Relaxed surfaces of HfY6TcSi8O28 (P1)

Miller indices refer to the conventional cell with roughly a = 10.0 Å, b = 8.0 Å, c = 7.4 Å, alpha = 90.0°, beta = 68.8°, gamma = 90.4°. A slab's termination, or an adsorbate's site, needn't be the most stable one. Unless it was free, the lattice is the bulk crystal's, which may come from another functional.

A (001) slab (2 Hf, 56 O, 16 Si, 2 Tc and 12 Y atoms, net moment 10 μB), relaxed in r2SCAN with the first 33 atoms held:
88
Lattice="8.0286 0 0 -0.0774 10.0559 0 0 0 28.9974" pbc="T T F"
O 0.644 7.681 11.927
O 5.599 0.992 12.126
O 6.017 5.886 12.186
O 1.904 0.332 12.374
O 1.957 5.375 12.351
Y 7.934 4.435 12.793
Y 4.044 4.479 12.772
Hf -0.052 9.377 12.81
Y 3.971 9.457 12.796
O 6.096 8.385 13.189
O 6.001 3.321 13.302
Si 5.978 1.732 13.54
Si 6.031 6.803 13.586
O 7.396 1.02 13.915
O 7.333 6.197 14.3
O 4.668 6.289 14.273
O 4.759 1.133 14.39
O 0.648 8.809 14.607
O 0.63 3.807 14.803
O 3.303 3.909 14.768
O 3.266 8.884 14.799
Si 1.999 3.269 15.469
Si 1.916 8.32 15.48
O 2.022 1.707 15.809
O 1.955 6.757 15.852
Tc 7.978 0.782 16.163
Y 3.96 0.524 16.311
Y 0.026 5.581 16.299
Y 3.925 5.637 16.273
O 5.999 4.609 16.631
O 6.004 9.697 16.672
O 2.001 4.179 16.885
O 1.854 9.23 16.88
O 3.36 1.274 7.938
O 0.549 6.034 7.887
O 0.586 1.239 7.962
O 3.332 6.218 7.951
Si 1.983 0.623 8.441
Si 1.96 5.606 8.503
O 1.935 9.078 8.736
O 2.028 4.025 8.921
Tc -0.007 7.826 8.925
Y 3.804 7.822 9.334
Y 0.124 2.83 9.372
Y 3.868 2.781 9.408
O 6.043 1.912 9.69
O 5.97 6.958 9.67
O 2.008 1.45 9.994
O 1.92 6.529 9.971
O 4.693 9.643 10.319
O 7.353 4.691 10.447
O 4.655 4.698 10.454
Si 6.015 5.585 10.507
Si 6.027 0.557 10.58
O 7.384 9.916 10.86
Si 1.931 1.753 11.598
Si 1.94 6.793 11.578
O 0.584 2.62 11.717
O 3.335 7.617 11.733
O 3.284 2.606 11.813
O 4.67 2.37 17.414
O 7.364 7.401 17.385
O 4.65 7.456 17.409
O 7.436 2.507 17.544
Si 5.985 3.284 17.5
Si 6.036 8.314 17.461
Si 1.975 4.445 18.542
Si 1.938 9.518 18.541
O 3.428 0.246 18.655
O 0.611 5.286 18.701
O 3.342 5.276 18.762
O 0.786 0.421 19.005
O 5.964 3.539 19.122
O 6.06 8.56 19.103
O 1.9 3.004 19.331
O 1.967 8.081 19.317
Hf 7.885 2.187 19.53
Y 4.141 2.14 19.695
Y 7.875 7.193 19.69
Y 4.133 7.281 19.67
O 6.253 0.977 20.156
O 6.045 5.892 20.384
Si 6.079 9.428 20.589
Si 6.053 4.284 20.655
O 7.491 3.561 20.99
O 4.63 8.942 21.069
O 4.734 3.591 21.239
O 7.399 8.75 21.169

A (101) slab (2 Hf, 56 O, 16 Si, 2 Tc and 12 Y atoms, net moment 10 μB), relaxed in r2SCAN with the first 34 atoms held:
88
Lattice="8.0286 0 0 -0.0818 10.1101 0 0 0 28.6695" pbc="T T F"
Si 5.972 3.124 11.85
O 1.997 4.23 11.985
O 5.995 4.716 12.097
O 6.092 9.824 12.198
Y 0.022 5.65 12.524
Y 3.92 5.709 12.545
Hf 0.026 0.696 12.605
Y 4.048 0.763 12.651
O 1.904 1.729 12.985
O 1.95 6.811 13.01
O 5.599 2.379 13.259
Si 1.937 3.314 13.38
O 0.644 9.157 13.518
O 3.261 9.079 13.71
Si 1.912 8.201 13.815
O 0.581 3.856 14.046
O 3.286 3.819 14.1
O 7.396 1.168 14.576
O 7.348 6.245 14.57
O 4.636 6.284 14.606
Si 5.978 1.943 14.794
O 4.759 0.923 14.999
Si 6.019 6.818 15.271
O 1.85 7.898 15.458
O 6 8.38 15.627
O 6.001 3.259 15.714
Y 3.878 9.269 15.973
Tc 7.896 9.558 16.043
Y 7.934 4.418 16.112
Y 4.044 4.464 16.127
O 2.022 0.362 16.423
O 1.957 5.404 16.438
O 6.017 5.888 16.671
Si 1.933 6.965 16.834
O 7.336 8.874 7.78
O 4.542 8.963 7.837
O 4.624 3.778 8.061
O 7.348 3.927 8.127
Si 5.942 4.584 8.274
Si 5.972 9.536 8.29
O 1.967 0.761 8.636
O 6.023 1.019 8.577
O 5.882 6.124 8.694
Tc 0.127 2.012 8.786
Y 3.912 1.926 9.027
Y 7.853 7.35 9.266
Y 4.024 7.49 9.362
O 2.085 3.259 9.482
O 1.898 8.247 9.455
O 5.99 8.705 9.838
Si 1.917 9.832 9.875
Si 2.003 4.598 10.318
O 0.653 5.489 10.263
O 3.306 5.569 10.307
O 3.418 0.056 10.636
O 0.734 0.009 10.867
O 4.711 2.568 11.011
Si 6.024 8.406 11.445
O 7.422 2.454 11.547
O 7.318 7.466 11.551
O 4.665 7.565 11.643
Si 1.99 1.721 17.208
O 0.648 2.608 17.16
O 3.329 2.63 17.168
O 3.262 7.54 17.579
O 0.588 7.332 17.695
O 4.721 9.963 18.108
Si 6.005 5.506 18.311
O 7.475 9.893 18.261
O 4.686 4.581 18.471
O 7.327 4.597 18.465
O 2.002 1.419 18.852
Si 6.143 0.208 18.966
O 6.027 6.909 19.111
Y 3.995 2.587 19.281
O 6.103 1.799 19.353
Y 0.149 2.753 19.394
Hf 7.815 8.054 19.387
Y 4.002 8.324 19.605
O 2.009 4.102 20.028
O 1.585 9.016 19.952
O 6.115 9.202 20.178
Si 1.946 0.484 20.296
Si 1.962 5.663 20.328
O 0.581 6.425 20.43
O 3.519 0.62 20.626
O 3.271 6.477 20.562
O 0.768 1.309 20.974

A (1-10) slab (2 Hf, 56 O, 16 Si, 2 Tc and 12 Y atoms, net moment 10 μB), relaxed in r2SCAN with the first 40 atoms held:
88
Lattice="7.4698 0 0 -3.6664 12.2841 0 0 0 28.0987" pbc="T T F"
O -0.034 5.712 11.738
O 3.866 5.701 11.733
O -1.783 12.272 11.972
Si 0.248 0.205 12.238
Si 3.51 0.198 12.258
O -0.23 8.357 12.292
Y 3.799 3.517 12.415
O 4.083 8.359 12.361
Y 1.967 9.606 12.488
Y 0.012 3.6 12.642
O 1.923 7.287 12.553
Y -1.821 9.843 12.571
Si 0.337 6.922 12.735
Si 3.509 6.909 12.729
O 3.624 11.025 12.767
O 0.264 11.039 12.856
O 0.025 1.393 13.298
O 3.731 1.4 13.309
O 2.098 4.069 13.771
O 5.443 4.053 13.819
O 0.242 6.566 14.325
O 3.6 6.601 14.328
O 1.944 9.101 14.848
O -1.805 9.197 14.806
O 0.049 3.48 15.13
Si 5.868 3.734 15.344
Si 1.685 3.765 15.293
O 2.189 11.814 15.277
O -1.962 11.853 15.271
Tc -1.862 7.018 15.444
Y 3.798 0.802 15.539
Y 0.01 1.03 15.573
Hf 1.953 7.074 15.594
O 5.449 2.24 15.787
O 2.163 2.33 15.842
Si -1.547 10.391 15.843
Si 1.737 10.377 15.844
O 0.1 10.647 16.057
O 1.916 5.02 16.314
O 5.616 4.922 16.384
O -1.828 10.334 7.969
O 1.946 10.73 8.173
O 5.615 1.943 8.843
O 1.801 2.035 8.839
Tc -1.89 12.23 8.772
O 0.158 8.726 8.91
O 5.881 4.812 9.106
O -1.998 7.614 9.096
Si -1.461 9.207 9.077
Si 1.682 9.389 9.09
O 1.665 4.905 9.166
O 2.478 7.951 9.174
Y 3.799 6.207 9.506
Y -0.041 6.328 9.535
Hf 5.606 0.018 9.563
Si 5.393 3.327 9.651
Si 2.1 3.367 9.668
O 3.758 3.686 9.759
O -1.721 9.971 10.443
O 1.773 10.245 10.484
O 7.133 0.388 10.718
O 4.131 0.489 10.779
O 1.73 3.223 11.244
O 5.806 3.193 11.214
O 0.437 7.437 16.877
O 3.419 7.409 16.92
O -1.929 10.228 17.432
O 2.132 10.275 17.433
O 0.217 0.543 17.63
O 3.666 0.589 17.629
O -1.801 6.939 18.221
Si -0.155 7.263 18.396
Si 4.027 7.255 18.439
Y 0.115 10.697 18.529
Y 1.943 4.262 18.562
Y 5.655 4.497 18.589
O -0.236 2.945 18.822
Y 3.829 10.7 18.753
O 0.291 5.748 18.917
O 3.593 5.728 18.942
Si 0.359 1.405 19.007
Si 3.507 1.38 19.042
O 4.153 2.903 18.985
O 1.935 1.957 19.192
O 0.071 8.612 19.209
O 3.806 8.565 19.307
O 3.79 0.105 19.993
O -0.016 0.246 20.051

A (011) slab (2 Hf, 56 O, 16 Si, 2 Tc and 12 Y atoms, net moment 8 μB), relaxed in r2SCAN with the first 31 atoms held:
88
Lattice="10.0562 0 0 2.7818 10.6042 0 0 0 25.9774" pbc="T T F"
Si 6.818 0.845 10.993
O 5.383 8.277 11.225
O 10.458 8.361 11.478
Y 5.669 4.204 11.633
Y 7.217 9.506 11.631
Y 10.611 4.232 11.659
Hf 12.159 9.456 11.697
Si 4.521 7.186 12.027
Si 9.547 7.156 12.045
O 1.025 0.064 12.107
O 6.202 0.334 12.383
O 3.1 7.746 12.605
O 8.141 7.663 12.648
O 2.352 4.314 12.917
O 7.499 4.374 12.942
O 5.372 6.278 13.048
O 10.354 6.188 13.06
O 4.624 2.879 13.259
O 9.712 2.872 13.319
O 11.586 10.11 13.509
O 6.584 10.282 13.62
Si 8.333 3.401 13.94
Si 3.299 3.505 13.929
Tc 0.782 1.101 14.184
Y 2.152 6.411 14.326
Y 7.23 6.369 14.33
Y 5.58 1.104 14.362
O 7.425 2.328 14.721
O 3.731 4.792 14.845
Si 6.035 9.688 15.018
Si 11.086 9.729 14.998
O 9.512 0.107 7.823
O 4.967 0.188 7.777
O 4.335 8.743 7.953
O 9.746 8.833 8.167
O 4.001 5.834 8.345
O 9.159 6.098 8.414
Si 3.17 9.617 8.554
Si 8.39 9.55 8.596
Tc 10.721 7.281 8.929
Y 5.503 7.285 9.032
Y 4.544 1.725 9.229
Y 9.54 1.761 9.199
O 7.301 8.598 9.336
O 1.155 0.178 9.543
Si 3.324 5.223 9.637
Si 8.443 5.325 9.626
O 2.323 8.742 9.705
O 8.986 3.783 9.779
O 6.838 5.425 9.866
O 1.746 5.482 9.925
O 3.894 3.707 9.957
O 8.719 10.499 10.004
O 6.314 2.32 10.543
O 1.134 2.33 10.688
O 8.419 0.619 10.81
O 3.363 0.768 10.822
Si 1.755 0.85 10.901
O 4.217 6.027 10.874
O 9.191 5.975 10.969
O 2.609 2.492 15.009
O 8.618 4.52 15.156
O 4.469 9.837 15.276
O 9.505 9.889 15.263
O 6.644 8.234 15.42
O 11.631 8.257 15.431
O 4.141 0.032 16.021
O 9.17 0.079 16.021
O 11.11 4.997 16.082
O 6.015 5.198 16.116
O 9.02 6.827 16.092
O 3.825 6.841 16.243
Si 4.414 5.329 16.282
Si 9.522 5.292 16.379
O 5.478 2.014 16.618
Y 8.355 8.822 16.768
Y 3.267 8.863 16.788
Hf 2.162 3.15 16.861
Y 7.286 3.299 16.888
O 10.538 2.103 16.998
Si 4.509 0.975 17.397
O 3.667 4.432 17.393
Si 9.474 0.951 17.487
O 8.878 4.652 17.676
O 3.148 1.705 17.836
O 8.119 1.626 17.929
O 7.953 10.375 18.232
O 2.884 10.331 18.282

A (110) slab (2 Hf, 56 O, 16 Si, 2 Tc and 12 Y atoms, net moment 10 μB), relaxed in r2SCAN with the first 40 atoms held:
88
Lattice="7.4698 0 0 -3.6571 12.3877 0 0 0 27.9491" pbc="T T F"
O 1.916 7.55 11.563
O -1.853 7.604 11.67
O 3.762 1.024 12.032
O 2.098 4.892 12.114
O 5.443 4.937 12.137
Si 2.115 0.774 12.253
Si 5.399 0.773 12.267
Y -1.816 9.844 12.294
Y 0.012 3.704 12.405
Y 3.799 3.468 12.452
Y 1.972 9.725 12.516
Si 1.685 6.35 12.647
O 1.682 2.245 12.738
O 5.845 2.248 12.712
Si -1.602 6.395 12.685
O 0.049 6.145 12.904
O -1.8 11.954 13.274
O 1.949 11.98 13.376
O -0.225 9.341 13.72
O 4.088 9.409 13.729
O 2.163 6.673 14.15
O 5.449 6.605 14.229
O 0.025 4.015 14.686
O 3.731 4.027 14.681
O 1.928 9.435 14.818
O -0.388 1.373 15.247
O 4.175 1.427 15.196
Si 0.342 9.56 15.206
Si 3.514 9.551 15.218
Y 0.01 6.209 15.393
Hf 5.615 0.02 15.493
Tc -1.858 12.251 15.525
Y 3.798 6.14 15.613
Si 0.248 2.787 15.698
Si 3.51 2.806 15.708
O 0.247 11.076 15.801
O 3.605 11.084 15.767
O 1.883 2.49 15.872
O -0.029 8.389 16.249
O 3.871 8.382 16.26
O 0.182 2.754 7.953
O 2.49 3.825 8.376
O 5.194 4.8 8.505
O 3.781 11.411 8.738
O 0.071 11.254 8.766
Si 0.889 3.908 8.852
O 0.659 5.574 8.987
O 3.187 8.701 9.049
Si 3.809 4.37 9.199
O 0.271 8.409 9.163
Y 0.039 1.097 9.341
Tc -1.549 6.542 9.416
Hf 1.949 7.222 9.54
Si -0.251 9.908 9.593
Si 3.961 10.059 9.569
Y 3.788 0.768 9.715
O -1.887 9.698 9.745
O 3.331 5.825 9.819
O 4.022 3.076 10.217
O 0.534 3.24 10.329
O 1.775 0.488 10.672
O 5.791 0.527 10.702
O 0.23 10.2 11.147
O 3.582 10.223 11.161
O 1.752 5.843 16.74
O -1.645 5.827 16.811
O -0.111 2.963 17.303
O 3.879 3.058 17.296
O 2.085 0.378 17.478
O 5.495 0.365 17.456
O 3.773 6.38 18.21
Si 2.121 6.019 18.325
Y 1.863 2.536 18.386
Si 5.421 6.034 18.378
Y 0.035 9.047 18.439
Y 3.818 8.841 18.463
Y 5.63 2.614 18.594
O 1.647 7.536 18.808
O -2.103 10.415 18.787
O 2.297 10.409 18.776
O -1.591 7.561 18.851
Si -1.47 11.949 18.882
Si 1.669 11.936 18.874
O 1.872 4.649 19.099
O 0.1 11.386 19.067
O 5.656 4.714 19.236
O 1.836 0.816 19.835
O 5.658 0.777 19.855

A (01-1) slab (2 Hf, 56 O, 16 Si, 2 Tc and 12 Y atoms, net moment 10 μB), relaxed in r2SCAN with the first 30 atoms held:
88
Lattice="10.0562 0 0 -2.6582 10.6424 0 0 0 26.0584" pbc="T T F"
O 7.634 5.374 11.235
O 2.652 5.399 11.322
Y 4.51 4.143 11.594
Y -0.568 4.153 11.635
Y 2.922 9.438 11.635
Tc -1.876 9.613 11.607
Si 6.827 6.516 12.048
Si 1.801 6.538 12.075
O 6.315 2.678 12.313
O 1.159 2.563 12.368
O 5.421 5.992 12.635
O 0.38 6.046 12.712
O 4.767 9.256 12.898
O 2.663 7.488 13.041
O 4.624 0.14 13.235
O 9.712 0.079 13.237
O 7.738 7.249 13.16
O -0.11 8.998 13.152
O 3.945 3.402 13.591
O 8.921 3.38 13.614
Si 5.675 10.182 13.849
Si 0.641 10.208 13.95
Y 0.555 1.916 14.347
Y 5.669 1.938 14.315
Hf -0.617 7.189 14.275
Y 4.497 7.261 14.315
O 2.352 0.682 14.607
O 7.499 0.666 14.67
Si 3.315 3.935 14.978
Si 8.367 3.96 15.015
O 4.805 2.806 7.734
O -0.181 2.583 7.939
O 1.787 4.674 8.042
O 6.841 4.747 8.006
O 1.252 7.719 8.312
O 6.215 7.69 8.344
Si 5.545 4.011 8.513
Si 0.495 3.967 8.589
Y 2.793 6.34 9.094
Y 7.799 6.378 9.079
Y 4.539 1.243 9.171
O -0.546 4.974 9.301
Hf 9.583 1.237 9.374
O 4.56 5.013 9.357
O 6.159 10.071 9.519
Si 0.631 8.421 9.597
Si 5.665 8.462 9.612
O 5.979 3.05 9.892
O -0.948 8.268 9.88
O 1.218 9.924 9.882
O 0.892 3.18 10.048
O 4.095 8.296 9.956
O 1.237 0.779 10.313
O 6.243 0.65 10.524
O 8.423 2.22 10.665
O 3.376 2.315 10.708
O 1.499 7.589 10.817
Si 6.81 2.104 10.93
O 6.568 7.725 10.88
Si 1.811 2.191 10.977
O 5.981 9.059 15.036
O 1.735 3.775 15.107
O 6.767 3.806 15.205
O -1.181 5.477 15.222
O 1.124 9.461 15.319
O 3.904 5.393 15.384
O 1.059 6.908 15.642
O -1.576 8.339 15.719
O 9.131 2.937 15.981
O 4.2 2.964 15.985
O 6.241 6.796 16.076
O 3.39 8.335 16.067
Si 6.917 8.265 16.205
Si 1.787 8.274 16.296
O 0.61 1.109 16.591
O 5.704 1.079 16.577
Y 5.592 4.813 16.756
Tc 0.787 5.063 16.843
Y -0.352 10.315 16.94
Y 4.869 10.487 16.904
Si 4.649 2.038 17.379
Si -0.341 2.191 17.372
O 6.576 9.11 17.499
O 1.079 8.703 17.654
O 3.395 1.218 17.88
O 8.472 1.409 17.996
O 0.399 3.466 18.038
O 5.315 3.258 18.19
